Relaxed structures from a DFT study of these cases:
- cleavage on the (100) plane of TaAl3 (I4/mmm); D022 structure
- the (100) surface of TaAl3 (I4/mmm); D022 structure, cut between atomic planes 1.92 Å apart, with Ta and Al outermost on both sides

They can include metastable forms, forms that only their symmetry keeps from distorting, and reference structures, such as a clean host or a free molecule. Many lattices were held, and may come from another functional. Learned potentials proposed many of the starting structures, and made any amorphous part.

A slab (24 Al and 8 Ta atoms), relaxed in r2SCAN with the first 12 atoms held:
32
Lattice="3.8329 0 0 0 8.4958 0 0 0 27.8" pbc="T T F"
Al 1.916 0 11.999
Al 0 2.124 11.999
Ta 1.916 4.248 11.999
Al 0 6.372 11.999
Ta 0 0 13.916
Al 1.916 2.124 13.916
Al 0 4.248 13.916
Al 1.916 6.372 13.916
Al 1.916 0 15.832
Al 0 2.124 15.832
Ta 1.916 4.248 15.832
Al 0 6.372 15.832
Al 1.916 2.119 6.314
Al 1.916 6.377 6.314
Ta 0 0 6.378
Al 0 2.161 8.13
Al 0 6.334 8.13
Al 1.916 0 8.203
Ta 1.916 4.248 8.182
Ta 0 0 10.116
Al 1.916 2.129 10.074
Al 0 4.248 10.063
Al 1.916 6.367 10.074
Al 0 4.248 17.747
Ta 0 0 17.778
Al 1.916 2.117 17.773
Al 1.916 6.379 17.773
Ta 1.916 4.248 19.637
Al 1.916 0 19.701
Al 0 2.15 19.657
Al 0 6.345 19.657
Al 0 4.248 21.459

A slab (24 Al and 8 Ta atoms), relaxed in r2SCAN with the first 8 atoms held:
32
Lattice="3.8329 0 0 0 8.4958 0 0 0 25.9" pbc="T T F"
Al 1.917 0 11.999
Al 0 2.124 11.999
Ta 1.917 4.248 11.999
Al 0 6.372 11.999
Ta 0 0 13.916
Al 1.917 2.124 13.916
Al 0 4.248 13.916
Al 1.917 6.372 13.916
Al 1.917 2.052 6.242
Al 1.917 6.443 6.241
Al 0 4.262 6.252
Ta 0 8.494 6.353
Al 0 2.132 8.129
Al 0 6.365 8.134
Al 1.917 -0.001 8.188
Ta 1.917 4.248 8.167
Ta 0 0 10.105
Al 1.917 2.119 10.077
Al 0 4.248 10.067
Al 1.917 6.376 10.078
Al 1.917 0 15.848
Al 0 2.128 15.837
Ta 1.917 4.248 15.81
Al 0 6.367 15.838
Ta 0 0 17.748
Al 0 4.247 17.727
Al 1.917 2.117 17.781
Al 1.917 6.38 17.786
Ta 1.917 4.246 19.563
Al 1.917 0.014 19.663
Al 0 2.195 19.674
Al 0 6.3 19.673
